Relaxed structures: R-3m KLaO2(10-11) on Pnnm CaCl2(100)

6 cells of KLaO2(10-11) on 5 of CaCl2(100), with [01-1-1] along [010]; the film is strained by −0.7% and −2.9% in the plane and +1.2% along its normal. The learned potential PET-MAD placed the film on the substrate, for up to three pairs of terminations. DFT then relaxed up to 6 Å on each side of the interface, with the rest of the substrate held and the rest of the film rigid, and the same atoms of each slab alone.

The interface (30 Ca, 60 Cl, 36 K, 36 La and 72 O atoms), relaxed in r2SCAN+rVV10:
234
Lattice="0 6.4713 0 -20.7121 0 0 0 0 51.2" pbc="T T F"
Cl -16.573 2.683 6.525
Cl -12.431 2.683 6.525
Cl -8.288 2.683 6.525
Cl -4.146 2.683 6.525
Cl -0.003 2.683 6.525
Ca -18.644 3.172 8.097
Ca -14.502 3.172 8.097
Ca -10.359 3.172 8.097
Ca -6.217 3.172 8.097
Ca -2.074 3.172 8.097
Cl -18.642 0.932 9.65
Cl -14.5 0.932 9.65
Cl -10.358 0.932 9.65
Cl -6.215 0.932 9.65
Cl -2.073 0.932 9.65
Cl -16.571 4.245 9.611
Cl -12.429 4.245 9.611
Cl -8.287 4.245 9.611
Cl -4.144 4.245 9.611
Cl -0.002 4.245 9.611
Ca -16.572 6.452 11.193
Ca -12.43 6.452 11.193
Ca -8.287 6.452 11.193
Ca -4.145 6.452 11.193
Ca -0.002 6.452 11.193
Cl -18.641 5.391 12.618
Cl -14.498 5.391 12.618
Cl -10.356 5.391 12.618
Cl -6.214 5.391 12.618
Cl -2.071 5.391 12.618
Cl -16.57 2.155 12.874
Cl -12.427 2.155 12.874
Cl -8.285 2.155 12.874
Cl -4.142 2.155 12.874
Cl 0 2.155 12.874
Ca -18.641 3.236 14.297
Ca -14.498 3.236 14.297
Ca -10.356 3.236 14.297
Ca -6.214 3.236 14.297
Ca -2.071 3.236 14.297
Cl -16.57 4.316 15.72
Cl -12.427 4.316 15.72
Cl -8.285 4.316 15.72
Cl -4.142 4.316 15.72
Cl 0 4.316 15.72
Cl -18.641 1.081 15.976
Cl -14.498 1.081 15.976
Cl -10.356 1.081 15.976
Cl -6.214 1.081 15.976
Cl -2.071 1.081 15.976
Ca -16.57 0 17.399
Ca -12.427 0 17.399
Ca -8.285 0 17.399
Ca -4.142 0 17.399
Ca 0 0 17.399
Cl -18.641 5.391 18.822
Cl -14.498 5.391 18.822
Cl -10.356 5.391 18.822
Cl -6.214 5.391 18.822
Cl -2.071 5.391 18.822
Cl -16.57 2.155 19.078
Cl -12.427 2.155 19.078
Cl -8.285 2.155 19.078
Cl -4.142 2.155 19.078
Cl 0 2.155 19.078
Ca -18.634 3.238 20.479
Ca -10.303 3.272 20.522
Ca -6.23 3.346 20.511
Ca -2.154 3.281 20.503
Ca -14.449 3.075 20.561
Cl -16.49 4.455 21.57
Cl -12.421 4.537 21.596
Cl -8.284 4.705 21.675
Cl -4.214 4.769 21.781
Cl -0.011 4.069 22.026
Cl -6.546 1.55 22.482
Cl -2.632 1.607 22.462
Cl -10.656 1.43 22.641
Cl -14.551 1.017 22.698
Cl -18.608 0.392 23.155
Ca -8.491 0.243 23.838
Ca -12.43 6.115 23.82
Ca -4.579 0.352 23.852
Ca -16.204 5.666 23.996
Cl -17.95 3.496 24.422
K -3.744 3.578 24.533
Cl -14.067 3.995 24.525
Cl -10.146 4.711 24.462
Ca -20.244 5.19 24.465
Cl -6.44 5.052 24.92
Cl -2.067 6.154 25.1
K -11.553 2.509 25.494
O -5.052 1.463 25.681
O -8.896 0.951 25.914
O -12.409 0.149 26.005
K -18.236 0.972 26.015
O -16.124 5.926 26.238
O -19.597 5.049 26.542
O -2.252 3.338 26.624
La -6.84 0.634 27.089
La -10.337 6.025 27.134
La -3.308 1.445 27.249
La -13.954 5.282 27.189
La -17.413 4.232 27.28
La -0.179 3.129 27.374
O -18.652 2.357 28.142
O -15.284 3.491 28.141
O -11.841 4.337 28.053
O -8.272 5.408 28.165
O -1.225 1.17 28.31
O -4.907 6.383 28.292
K -5.981 3.99 28.483
K -12.98 2.007 28.733
K -9.436 2.974 28.694
K -2.686 5.002 28.716
K -16.351 1.012 28.809
K -19.886 6.307 28.911
O -10.677 0.534 29.334
O -7.22 1.613 29.303
O -3.775 2.585 29.439
O -17.591 4.978 29.528
O -14.122 6.058 29.455
O -0.342 3.851 29.568
La -5.138 0.886 30.412
La -15.464 4.207 30.417
La -11.998 5.227 30.369
La -8.53 6.282 30.36
La -1.686 1.961 30.47
La -18.919 3.077 30.453
O -2.999 0.129 31.333
O -20.212 1.252 31.338
O -16.777 2.34 31.282
O -13.342 3.411 31.265
O -9.912 4.468 31.256
O -6.484 5.521 31.331
K -14.528 0.949 32.02
K -11.076 2.028 32.02
K -7.624 3.106 32.02
K -4.172 4.185 32.02
K -0.72 5.263 32.02
K -17.98 6.342 32.02
O -8.809 0.645 32.749
O -5.357 1.724 32.749
O -1.905 2.802 32.749
O -19.165 3.881 32.749
O -15.713 4.96 32.749
O -12.261 6.038 32.749
La -3.235 0.959 33.62
La -20.495 2.037 33.62
La -17.043 3.116 33.62
La -13.591 4.194 33.62
La -10.139 5.273 33.62
La -6.687 6.351 33.62
O -1.112 0.195 34.491
O -18.372 1.274 34.491
O -14.92 2.352 34.491
O -11.468 3.431 34.491
O -8.016 4.509 34.491
O -4.564 5.588 34.491
K -12.651 0.969 35.219
K -9.199 2.048 35.219
K -5.747 3.126 35.219
K -2.295 4.205 35.219
K -19.555 5.283 35.219
K -16.103 6.362 35.219
O -6.932 0.665 35.947
O -3.48 1.744 35.947
O -0.028 2.822 35.947
O -17.288 3.901 35.947
O -13.836 4.979 35.947
O -10.384 6.058 35.947
La -1.358 0.979 36.818
La -18.618 2.057 36.818
La -15.166 3.136 36.818
La -11.714 4.214 36.818
La -8.262 5.293 36.818
La -4.81 6.371 36.818
O -19.947 0.215 37.689
O -16.495 1.294 37.689
O -13.043 2.372 37.689
O -9.591 3.451 37.689
O -6.139 4.529 37.689
O -2.687 5.608 37.689
K -10.774 0.989 38.417
K -7.322 2.068 38.417
K -3.87 3.146 38.417
K -0.418 4.225 38.417
K -17.678 5.303 38.417
K -14.226 6.382 38.417
O -5.055 0.685 39.146
O -1.603 1.764 39.146
O -18.863 2.842 39.146
O -15.411 3.921 39.146
O -11.959 4.999 39.146
O -8.507 6.078 39.146
La -20.198 0.998 40.014
La -16.736 2.101 40.031
La -13.294 3.155 40.014
La -9.832 4.258 40.031
La -6.39 5.312 40.014
La -2.928 6.415 40.031
O -18.055 0.279 40.902
O -14.615 1.269 40.893
O -11.151 2.436 40.902
O -7.711 3.426 40.893
O -4.247 4.593 40.902
O -0.807 5.583 40.893
K -8.862 0.975 41.636
K -5.429 2.059 41.591
K -1.958 3.132 41.636
K -19.238 4.216 41.591
K -15.766 5.289 41.636
K -12.334 6.373 41.591
O -20.468 1.729 42.244
O -13.564 3.886 42.244
O -6.66 6.043 42.244
O -3.126 0.754 42.343
O -16.934 2.911 42.343
O -10.03 5.068 42.343
La -18.339 1.053 43.15
La -11.435 3.21 43.15
La -4.531 5.367 43.15
La -14.78 1.89 43.171
La -7.876 4.048 43.171
La -0.972 6.205 43.171
O -12.633 1.372 43.811
O -5.729 3.529 43.811
O -19.537 5.686 43.811
O -16.284 0.311 43.874
O -9.38 2.469 43.874
O -2.476 4.626 43.874
K -10.438 0.247 44.691
K -3.534 2.404 44.691
K -17.342 4.561 44.691

The strained slab of R-3m KLaO2(10-11) alone (36 K, 36 La and 72 O atoms), relaxed in r2SCAN+rVV10:
144
Lattice="0 6.4713 0 -20.7121 0 0 0 0 32" pbc="T T F"
K -18.324 0.589 6.543
K -11.42 2.748 6.546
K -4.514 4.902 6.542
O -12.466 0.558 7.328
O -5.561 2.714 7.326
O -19.37 4.872 7.327
O -9.251 1.643 7.39
O -2.348 3.799 7.389
O -16.156 5.957 7.389
La -7.09 1.154 8.06
La -3.521 1.944 8.077
La -0.186 3.311 8.06
La -17.33 4.103 8.078
La -13.994 5.469 8.06
La -10.426 6.26 8.078
O -4.948 0.121 8.852
O -18.756 2.278 8.851
O -11.852 4.436 8.851
O -1.385 1.322 8.974
O -15.193 3.479 8.974
O -8.289 5.636 8.974
K -16.444 0.961 9.626
K -12.996 2.065 9.57
K -9.54 3.118 9.626
K -6.091 4.223 9.567
K -2.638 5.273 9.626
K -19.899 6.379 9.569
O -10.708 0.585 10.305
O -7.255 1.769 10.325
O -3.804 2.741 10.305
O -0.351 3.926 10.325
O -17.612 4.899 10.305
O -14.159 6.083 10.325
La -5.136 0.932 11.203
La -1.668 2.028 11.217
La -18.944 3.088 11.203
La -15.476 4.186 11.217
La -12.04 5.246 11.203
La -8.572 6.342 11.217
O -3.015 0.187 12.086
O -20.256 1.264 12.104
O -16.823 2.344 12.086
O -13.352 3.421 12.104
O -9.919 4.501 12.086
O -6.448 5.579 12.104
K -14.541 0.968 12.814
K -11.089 2.047 12.814
K -7.637 3.125 12.814
K -4.185 4.204 12.814
K -0.733 5.282 12.814
K -17.993 6.361 12.814
O -8.822 0.664 13.542
O -5.37 1.743 13.542
O -1.918 2.821 13.542
O -19.178 3.9 13.542
O -15.726 4.979 13.542
O -12.274 6.057 13.542
La -3.248 0.978 14.412
La -20.508 2.056 14.412
La -17.056 3.135 14.412
La -13.604 4.213 14.412
La -10.152 5.292 14.412
La -6.7 6.37 14.412
O -1.125 0.214 15.284
O -18.385 1.293 15.284
O -14.933 2.371 15.284
O -11.481 3.45 15.284
O -8.029 4.528 15.284
O -4.577 5.607 15.284
K -12.664 0.988 16.012
K -9.212 2.067 16.012
K -5.76 3.145 16.012
K -2.308 4.224 16.012
K -19.568 5.302 16.012
K -16.116 6.381 16.012
O -6.945 0.684 16.74
O -3.493 1.763 16.74
O -0.041 2.841 16.74
O -17.301 3.92 16.74
O -13.849 4.998 16.74
O -10.397 6.077 16.74
La -1.371 0.998 17.611
La -18.631 2.076 17.611
La -15.179 3.155 17.611
La -11.727 4.233 17.611
La -8.275 5.312 17.611
La -4.823 6.39 17.611
O -19.96 0.234 18.482
O -16.508 1.313 18.482
O -13.056 2.391 18.482
O -9.604 3.47 18.482
O -6.152 4.548 18.482
O -2.7 5.627 18.482
K -10.787 1.008 19.21
K -7.335 2.087 19.21
K -3.883 3.165 19.21
K -0.431 4.244 19.21
K -17.691 5.322 19.21
K -14.239 6.401 19.21
O -5.068 0.704 19.939
O -1.616 1.783 19.939
O -18.876 2.861 19.939
O -15.424 3.94 19.939
O -11.972 5.018 19.939
O -8.52 6.097 19.939
La -20.211 1.017 20.807
La -16.749 2.12 20.824
La -13.307 3.174 20.807
La -9.845 4.277 20.824
La -6.403 5.331 20.807
La -2.941 6.434 20.824
O -18.067 0.298 21.695
O -14.628 1.288 21.686
O -11.163 2.455 21.695
O -7.724 3.445 21.686
O -4.259 4.612 21.695
O -0.82 5.602 21.686
K -8.875 0.994 22.428
K -5.442 2.078 22.384
K -1.971 3.151 22.428
K -19.25 4.235 22.384
K -15.779 5.308 22.428
K -12.346 6.393 22.384
O -20.481 1.748 23.037
O -13.577 3.905 23.037
O -6.673 6.062 23.037
O -3.139 0.773 23.136
O -16.947 2.93 23.136
O -10.043 5.087 23.136
La -18.352 1.072 23.943
La -11.448 3.229 23.943
La -4.544 5.386 23.943
La -14.793 1.909 23.964
La -7.889 4.066 23.964
La -0.985 6.224 23.964
O -12.645 1.391 24.605
O -5.741 3.548 24.605
O -19.549 5.705 24.605
O -16.297 0.33 24.667
O -9.393 2.487 24.667
O -2.489 4.645 24.667
K -10.451 0.266 25.484
K -3.547 2.423 25.484
K -17.355 4.58 25.484
